Relaxed structures from a DFT study of Ir(CH2CHCHCH2)Cp adsorbed on Ir(211)

They can include metastable forms and reference structures, such as a clean host or a free molecule. Learned potentials proposed many of the starting structures, and made any amorphous part.

A slab (C9H11Ir121), relaxed in rev-vdW-DF2 with the first 60 atoms held:
141
Lattice="13.643 0 0 -2.7286 13.3674 0 0 0 27.5" pbc="T T F"
Ir 6.822 0 6
Ir -0.273 1.337 6
Ir 6.276 2.674 6
Ir -0.819 4.01 6
Ir 5.73 5.347 6
Ir -1.364 6.684 6
Ir 5.184 8.02 6
Ir -1.91 9.357 6
Ir 4.639 10.694 6
Ir -2.456 12.031 6
Ir 2.183 0.446 6.788
Ir 8.732 1.782 6.788
Ir 1.637 3.119 6.788
Ir 8.186 4.456 6.788
Ir 1.091 5.792 6.788
Ir 7.64 7.129 6.788
Ir 0.546 8.466 6.788
Ir 7.094 9.803 6.788
Ir 0 11.139 6.788
Ir 6.549 12.476 6.788
Ir 11.187 0.891 7.575
Ir 4.093 2.228 7.575
Ir 10.642 3.565 7.575
Ir 3.547 4.901 7.575
Ir 10.096 6.238 7.575
Ir 3.002 7.575 7.575
Ir 9.55 8.912 7.575
Ir 2.456 10.248 7.575
Ir 9.004 11.585 7.575
Ir 1.91 12.922 7.575
Ir 0 0 8.363
Ir 6.549 1.337 8.363
Ir -0.546 2.674 8.363
Ir 6.003 4.01 8.363
Ir -1.091 5.347 8.363
Ir 5.457 6.684 8.363
Ir -1.637 8.02 8.363
Ir 4.912 9.357 8.363
Ir -2.183 10.694 8.363
Ir 4.366 12.031 8.363
Ir 9.004 0.446 9.151
Ir 1.91 1.782 9.151
Ir 8.459 3.119 9.151
Ir 1.364 4.456 9.151
Ir 7.913 5.792 9.151
Ir 0.819 7.129 9.151
Ir 7.367 8.466 9.151
Ir 0.273 9.803 9.151
Ir 6.822 11.139 9.151
Ir -0.273 12.476 9.151
Ir 4.366 0.891 9.938
Ir 10.914 2.228 9.938
Ir 3.82 3.565 9.938
Ir 10.369 4.901 9.938
Ir 3.274 6.238 9.938
Ir 9.823 7.575 9.938
Ir 2.729 8.912 9.938
Ir 9.277 10.248 9.938
Ir 2.183 11.585 9.938
Ir 8.732 12.922 9.938
Ir 13.342 1.332 10.722
Ir 6.252 2.67 10.717
Ir 12.795 4.009 10.718
Ir 5.705 5.344 10.721
Ir 12.251 6.681 10.717
Ir 5.161 8.015 10.721
Ir 11.707 9.351 10.717
Ir 4.616 10.689 10.718
Ir 11.161 12.022 10.717
Ir 4.07 13.363 10.721
Ir 2.147 0.438 11.455
Ir 8.7 1.769 11.476
Ir 1.601 3.112 11.456
Ir 8.156 4.443 11.453
Ir 1.052 5.786 11.456
Ir 7.605 7.123 11.455
Ir 0.509 8.459 11.456
Ir 7.062 9.804 11.455
Ir -0.037 11.131 11.456
Ir 6.514 12.478 11.477
Ir 11.198 0.891 12.305
Ir 4.097 2.23 12.259
Ir 10.65 3.549 12.284
Ir 3.551 4.903 12.259
Ir 10.101 6.232 12.26
Ir 3.006 7.577 12.26
Ir 9.553 8.919 12.259
Ir 2.461 10.25 12.26
Ir 9.007 11.602 12.28
Ir 1.913 12.923 12.259
Ir 6.534 1.34 13.117
Ir 13.088 2.68 13.112
Ir 5.989 4.014 13.144
Ir 12.548 5.35 13.14
Ir 5.446 6.683 13.145
Ir 11.997 8.019 13.141
Ir 4.9 9.353 13.146
Ir 11.459 10.692 13.142
Ir 4.354 12.027 13.129
Ir 10.911 13.361 13.112
Ir 8.987 0.445 13.815
Ir 1.889 1.78 13.781
Ir 8.418 3.141 13.779
Ir 1.347 4.452 13.782
Ir 7.883 5.786 13.779
Ir 0.798 7.126 13.782
Ir 7.338 8.46 13.779
Ir 0.251 9.799 13.782
Ir 6.795 11.107 13.777
Ir -0.292 12.473 13.781
Ir 4.259 0.87 14.502
Ir 3.716 3.542 14.504
Ir 10.255 4.911 14.499
Ir 3.17 6.218 14.504
Ir 9.711 7.553 14.497
Ir 2.624 8.893 14.503
Ir 9.178 10.196 14.498
Ir 2.079 11.566 14.502
Ir 10.827 2.253 14.596
Ir 8.678 12.861 14.594
H 6.808 0.583 15.759
H 13.521 0.265 15.995
H 13.078 2.392 15.987
C 12.043 2.617 16.29
C 9.927 13.023 16.302
H 5.179 11.558 16.373
Ir 9.781 0.559 16.468
C 7.515 0.401 16.566
H 11.969 3.672 16.585
H 10.273 12.025 16.604
C 5.341 12.485 16.921
C 11.784 0.293 17.305
C 11.486 1.694 17.29
C 7.965 1.369 17.523
H 7.704 2.424 17.533
C 6.124 12.656 18.095
H 11.124 2.142 18.221
H 8.92 13.132 18.255
C 8.799 0.679 18.46
H 6.679 11.876 18.61
H 9.301 1.129 19.314

A slab (C9H11Ir121), relaxed in rev-vdW-DF2 with the first 60 atoms held:
141
Lattice="13.643 0 0 -2.7286 13.3674 0 0 0 27.5" pbc="T T F"
Ir 6.822 0 6
Ir -0.273 1.337 6
Ir 6.276 2.674 6
Ir -0.819 4.01 6
Ir 5.73 5.347 6
Ir -1.364 6.684 6
Ir 5.184 8.02 6
Ir -1.91 9.357 6
Ir 4.639 10.694 6
Ir -2.456 12.031 6
Ir 2.183 0.446 6.788
Ir 8.732 1.782 6.788
Ir 1.637 3.119 6.788
Ir 8.186 4.456 6.788
Ir 1.091 5.792 6.788
Ir 7.64 7.129 6.788
Ir 0.546 8.466 6.788
Ir 7.094 9.803 6.788
Ir 0 11.139 6.788
Ir 6.549 12.476 6.788
Ir 11.187 0.891 7.575
Ir 4.093 2.228 7.575
Ir 10.642 3.565 7.575
Ir 3.547 4.901 7.575
Ir 10.096 6.238 7.575
Ir 3.002 7.575 7.575
Ir 9.55 8.912 7.575
Ir 2.456 10.248 7.575
Ir 9.004 11.585 7.575
Ir 1.91 12.922 7.575
Ir 0 0 8.363
Ir 6.549 1.337 8.363
Ir -0.546 2.674 8.363
Ir 6.003 4.01 8.363
Ir -1.091 5.347 8.363
Ir 5.457 6.684 8.363
Ir -1.637 8.02 8.363
Ir 4.912 9.357 8.363
Ir -2.183 10.694 8.363
Ir 4.366 12.031 8.363
Ir 9.004 0.446 9.151
Ir 1.91 1.782 9.151
Ir 8.459 3.119 9.151
Ir 1.364 4.456 9.151
Ir 7.913 5.792 9.151
Ir 0.819 7.129 9.151
Ir 7.367 8.466 9.151
Ir 0.273 9.803 9.151
Ir 6.822 11.139 9.151
Ir -0.273 12.476 9.151
Ir 4.366 0.891 9.938
Ir 10.914 2.228 9.938
Ir 3.82 3.565 9.938
Ir 10.369 4.901 9.938
Ir 3.274 6.238 9.938
Ir 9.823 7.575 9.938
Ir 2.729 8.912 9.938
Ir 9.277 10.248 9.938
Ir 2.183 11.585 9.938
Ir 8.732 12.922 9.938
Ir 13.346 1.332 10.723
Ir 6.25 2.672 10.717
Ir 12.8 4.004 10.721
Ir 5.706 5.338 10.732
Ir 12.26 6.68 10.721
Ir 5.161 8.014 10.718
Ir 11.706 9.351 10.725
Ir 4.613 10.687 10.714
Ir 11.161 12.028 10.724
Ir 4.068 13.362 10.718
Ir 2.153 0.442 11.46
Ir 8.696 1.783 11.467
Ir 1.606 3.114 11.457
Ir 8.15 4.454 11.468
Ir 1.052 5.784 11.461
Ir 7.606 7.126 11.454
Ir 0.507 8.462 11.46
Ir 7.062 9.791 11.453
Ir -0.036 11.136 11.459
Ir 6.513 12.468 11.455
Ir 11.192 0.896 12.262
Ir 4.109 2.233 12.279
Ir 10.631 3.561 12.271
Ir 3.559 4.901 12.274
Ir 10.087 6.242 12.278
Ir 3.006 7.567 12.264
Ir 9.558 8.897 12.271
Ir 2.459 10.254 12.259
Ir 9.012 11.573 12.263
Ir 1.916 12.942 12.278
Ir 0.005 0.002 13.149
Ir 6.556 1.329 13.095
Ir 13.091 2.675 13.141
Ir 12.53 5.348 13.136
Ir 5.445 6.694 13.126
Ir 11.985 8.016 13.137
Ir 4.901 9.358 13.143
Ir 11.451 10.691 13.139
Ir 4.364 12.024 13.142
Ir 5.976 4.001 13.248
Ir 8.99 0.429 13.779
Ir 1.894 1.781 13.789
Ir 8.441 3.082 13.821
Ir 1.326 4.457 13.78
Ir 7.882 5.782 13.774
Ir 0.786 7.133 13.779
Ir 7.342 8.472 13.771
Ir 0.243 9.803 13.782
Ir 6.796 11.132 13.781
Ir -0.28 12.48 13.79
Ir 4.345 0.909 14.55
Ir 10.836 2.172 14.504
Ir 10.324 4.87 14.544
Ir 3.149 6.255 14.498
Ir 2.614 8.899 14.503
Ir 9.175 10.231 14.505
Ir 2.086 11.542 14.499
Ir 8.635 12.888 14.501
Ir 3.665 3.568 14.557
Ir 9.677 7.522 14.609
Ir 7.003 4.386 15.774
H 6.406 0.503 16.153
C 5.602 1.251 16.201
C 9.191 6.602 16.467
C 3.939 3.847 16.596
C 9.828 5.224 16.552
C 6.128 2.524 16.794
H 4.824 0.871 16.914
H 3.546 4.827 16.917
C 7.767 6.352 16.866
H 7.029 7.154 16.927
H 3.281 3.07 17.037
C 5.341 3.674 17.066
C 8.772 4.328 17.118
H 10.791 5.165 17.088
H 9.657 7.366 17.127
H 6.933 2.313 17.512
H 9.022 3.337 17.5
C 7.693 5.138 17.625
H 5.502 4.16 18.033
H 7.081 4.948 18.504

A slab (C9H11Ir121), relaxed in rev-vdW-DF2 with the first 60 atoms held:
141
Lattice="13.643 0 0 -2.7286 13.3674 0 0 0 27.5" pbc="T T F"
Ir 6.822 0 6
Ir -0.273 1.337 6
Ir 6.276 2.674 6
Ir -0.819 4.01 6
Ir 5.73 5.347 6
Ir -1.364 6.684 6
Ir 5.184 8.02 6
Ir -1.91 9.357 6
Ir 4.639 10.694 6
Ir -2.456 12.031 6
Ir 2.183 0.446 6.788
Ir 8.732 1.782 6.788
Ir 1.637 3.119 6.788
Ir 8.186 4.456 6.788
Ir 1.091 5.792 6.788
Ir 7.64 7.129 6.788
Ir 0.546 8.466 6.788
Ir 7.094 9.803 6.788
Ir 0 11.139 6.788
Ir 6.549 12.476 6.788
Ir 11.187 0.891 7.575
Ir 4.093 2.228 7.575
Ir 10.642 3.565 7.575
Ir 3.547 4.901 7.575
Ir 10.096 6.238 7.575
Ir 3.002 7.575 7.575
Ir 9.55 8.912 7.575
Ir 2.456 10.248 7.575
Ir 9.004 11.585 7.575
Ir 1.91 12.922 7.575
Ir 0 0 8.363
Ir 6.549 1.337 8.363
Ir -0.546 2.674 8.363
Ir 6.003 4.01 8.363
Ir -1.091 5.347 8.363
Ir 5.457 6.684 8.363
Ir -1.637 8.02 8.363
Ir 4.912 9.357 8.363
Ir -2.183 10.694 8.363
Ir 4.366 12.031 8.363
Ir 9.004 0.446 9.151
Ir 1.91 1.782 9.151
Ir 8.459 3.119 9.151
Ir 1.364 4.456 9.151
Ir 7.913 5.792 9.151
Ir 0.819 7.129 9.151
Ir 7.367 8.466 9.151
Ir 0.273 9.803 9.151
Ir 6.822 11.139 9.151
Ir -0.273 12.476 9.151
Ir 4.366 0.891 9.938
Ir 10.914 2.228 9.938
Ir 3.82 3.565 9.938
Ir 10.369 4.901 9.938
Ir 3.274 6.238 9.938
Ir 9.823 7.575 9.938
Ir 2.729 8.912 9.938
Ir 9.277 10.248 9.938
Ir 2.183 11.585 9.938
Ir 8.732 12.922 9.938
Ir 13.348 1.332 10.716
Ir 6.249 2.664 10.717
Ir 12.802 4.006 10.721
Ir 5.702 5.342 10.722
Ir 12.255 6.681 10.716
Ir 5.155 8.02 10.718
Ir 11.708 9.354 10.721
Ir 4.611 10.691 10.717
Ir 11.164 12.025 10.721
Ir 4.067 13.361 10.717
Ir 2.151 0.446 11.454
Ir 8.694 1.774 11.456
Ir 1.602 3.121 11.478
Ir 8.15 4.449 11.455
Ir 1.06 5.779 11.477
Ir 7.604 7.123 11.456
Ir 0.516 8.454 11.454
Ir 7.055 9.796 11.456
Ir -0.035 11.133 11.455
Ir 6.512 12.469 11.456
Ir 11.193 0.893 12.26
Ir 4.095 2.245 12.28
Ir 10.644 3.566 12.259
Ir 3.557 4.902 12.306
Ir 10.1 6.24 12.259
Ir 3.01 7.559 12.283
Ir 9.555 8.913 12.259
Ir 2.461 10.243 12.26
Ir 9.009 11.587 12.26
Ir 1.912 12.93 12.259
Ir 6.547 1.335 13.142
Ir 13.086 2.668 13.126
Ir 5.999 4.004 13.112
Ir 12.537 5.351 13.117
Ir 5.449 6.69 13.111
Ir 11.992 8.024 13.144
Ir 4.908 9.36 13.14
Ir 11.449 10.693 13.145
Ir 4.357 12.03 13.141
Ir 10.903 13.363 13.146
Ir 8.982 0.441 13.782
Ir 1.883 1.75 13.778
Ir 8.44 3.116 13.781
Ir 1.347 4.454 13.817
Ir 7.893 5.79 13.781
Ir 0.778 7.151 13.78
Ir 7.35 8.463 13.781
Ir 0.243 9.796 13.779
Ir 6.801 11.136 13.782
Ir -0.302 12.471 13.779
Ir 4.266 0.839 14.498
Ir 10.81 2.208 14.502
Ir 10.262 4.881 14.502
Ir 9.719 7.553 14.504
Ir 2.615 8.921 14.499
Ir 9.173 10.228 14.504
Ir 2.071 11.563 14.497
Ir 8.627 12.903 14.503
Ir 3.765 3.505 14.596
Ir 3.192 6.266 14.597
H -0.797 4.322 15.684
H 5.888 4.271 15.986
H 5.449 6.401 15.977
C 5.022 3.663 16.298
C 4.416 6.627 16.286
C -0.094 4.288 16.514
Ir 2.154 4.59 16.473
H 0.458 2.105 16.599
H 5.366 2.665 16.599
H 4.345 7.683 16.58
C 0.531 3.099 17.037
H -0.079 6.421 17.238
C 4.16 4.305 17.306
C 3.867 5.707 17.294
C 0.251 5.393 17.367
C 1.243 3.465 18.212
H 3.521 6.156 18.23
H 4.029 3.776 18.256
C 1.077 4.88 18.413
H 1.825 2.793 18.838
H 1.505 5.46 19.227

A slab (C9H11Ir121), relaxed in rev-vdW-DF2 with the first 60 atoms held:
141
Lattice="13.643 0 0 -2.7286 13.3674 0 0 0 27.5" pbc="T T F"
Ir 6.822 0 6
Ir -0.273 1.337 6
Ir 6.276 2.674 6
Ir -0.819 4.01 6
Ir 5.73 5.347 6
Ir -1.364 6.684 6
Ir 5.184 8.02 6
Ir -1.91 9.357 6
Ir 4.639 10.694 6
Ir -2.456 12.031 6
Ir 2.183 0.446 6.788
Ir 8.732 1.782 6.788
Ir 1.637 3.119 6.788
Ir 8.186 4.456 6.788
Ir 1.091 5.792 6.788
Ir 7.64 7.129 6.788
Ir 0.546 8.466 6.788
Ir 7.094 9.803 6.788
Ir 0 11.139 6.788
Ir 6.549 12.476 6.788
Ir 11.187 0.891 7.575
Ir 4.093 2.228 7.575
Ir 10.642 3.565 7.575
Ir 3.547 4.901 7.575
Ir 10.096 6.238 7.575
Ir 3.002 7.575 7.575
Ir 9.55 8.912 7.575
Ir 2.456 10.248 7.575
Ir 9.004 11.585 7.575
Ir 1.91 12.922 7.575
Ir 0 0 8.363
Ir 6.549 1.337 8.363
Ir -0.546 2.674 8.363
Ir 6.003 4.01 8.363
Ir -1.091 5.347 8.363
Ir 5.457 6.684 8.363
Ir -1.637 8.02 8.363
Ir 4.912 9.357 8.363
Ir -2.183 10.694 8.363
Ir 4.366 12.031 8.363
Ir 9.004 0.446 9.151
Ir 1.91 1.782 9.151
Ir 8.459 3.119 9.151
Ir 1.364 4.456 9.151
Ir 7.913 5.792 9.151
Ir 0.819 7.129 9.151
Ir 7.367 8.466 9.151
Ir 0.273 9.803 9.151
Ir 6.822 11.139 9.151
Ir -0.273 12.476 9.151
Ir 4.366 0.891 9.938
Ir 10.914 2.228 9.938
Ir 3.82 3.565 9.938
Ir 10.369 4.901 9.938
Ir 3.274 6.238 9.938
Ir 9.823 7.575 9.938
Ir 2.729 8.912 9.938
Ir 9.277 10.248 9.938
Ir 2.183 11.585 9.938
Ir 8.732 12.922 9.938
Ir 6.798 0.002 10.721
Ir 13.348 1.326 10.7
Ir 6.25 2.671 10.728
Ir 12.8 3.997 10.719
Ir 5.715 5.34 10.72
Ir 12.251 6.683 10.708
Ir 5.16 8.013 10.718
Ir 11.704 9.355 10.711
Ir 4.617 10.692 10.72
Ir 11.16 12.025 10.71
Ir 0.512 8.462 11.448
Ir 2.144 0.44 11.464
Ir 8.701 1.785 11.464
Ir 1.601 3.105 11.485
Ir 8.155 4.45 11.469
Ir 1.058 5.773 11.466
Ir 7.605 7.117 11.459
Ir 7.059 9.793 11.458
Ir -0.037 11.137 11.45
Ir 6.515 12.477 11.461
Ir 2.465 10.253 12.249
Ir 11.19 0.914 12.274
Ir 4.075 2.256 12.313
Ir 10.624 3.585 12.277
Ir 3.553 4.89 12.28
Ir 10.093 6.233 12.269
Ir 3.015 7.566 12.261
Ir 9.555 8.888 12.285
Ir 9.008 11.574 12.258
Ir 1.913 12.946 12.265
Ir 6.551 1.346 13.149
Ir -1.091 5.376 13.095
Ir 5.446 6.674 13.143
Ir -1.632 8.024 13.11
Ir 4.909 9.357 13.143
Ir 11.455 10.689 13.138
Ir 4.355 12.029 13.137
Ir 10.893 13.35 13.091
Ir 13.092 2.662 13.155
Ir 5.994 4.009 13.152
Ir 8.996 0.448 13.791
Ir 1.862 1.716 13.843
Ir 8.452 3.106 13.795
Ir 1.31 4.508 13.791
Ir 7.875 5.795 13.783
Ir 0.801 7.17 13.777
Ir 7.339 8.45 13.781
Ir 0.254 9.805 13.774
Ir 6.798 11.14 13.78
Ir -0.294 12.453 13.772
Ir 4.295 0.822 14.51
Ir 10.882 2.193 14.53
Ir 3.169 6.269 14.498
Ir 9.751 7.598 14.527
Ir 2.635 8.91 14.5
Ir 9.163 10.227 14.502
Ir 2.087 11.558 14.498
Ir 8.636 12.882 14.5
Ir 3.613 3.536 14.64
Ir 10.325 4.865 14.608
Ir -0.795 4.028 15.397
C 1.133 1.6 15.84
H 0.197 1.026 15.861
C 10.884 6.105 16.3
H -0.613 6.87 16.301
H 1.886 1.028 16.413
C 0.956 2.989 16.384
C 2.267 3.753 16.46
C 12.363 6.029 16.492
H 10.361 7.054 16.584
H 2.164 4.811 16.731
C 3.543 3.164 16.754
C 10.363 4.81 16.752
H 3.602 2.098 16.999
H 9.369 4.67 17.18
H 4.295 3.778 17.26
C 11.532 4.043 17.259
C -0.973 4.924 17.34
H 0.557 2.921 17.417
H 11.428 3.115 17.82
H -0.096 4.817 17.974
